Relaxed surfaces of Sb2Te2Se (R-3m)

Miller indices refer to the conventional cell with roughly a = 4.2 Å, c = 30.8 Å. A slab's termination, or an adsorbate's site, needn't be the most stable one. Unless it was free, the lattice is the bulk crystal's, which may come from another functional.

A (0001) slab (4 Sb, 2 Se and 4 Te atoms), relaxed in r2SCAN+D4:
10
Lattice="4.2022 0 0 -2.1011 3.6392 0 0 0 31.5448" pbc="T T F"
Te 0 0 7.138
Sb 2.101 1.213 8.86
Se 0 2.426 10.649
Sb 0 0 12.429
Te 2.101 1.213 14.16
Te 0 2.426 17.385
Sb 0 0 19.116
Se 2.101 1.213 20.896
Sb 0 2.426 22.685
Te 0 0 24.406
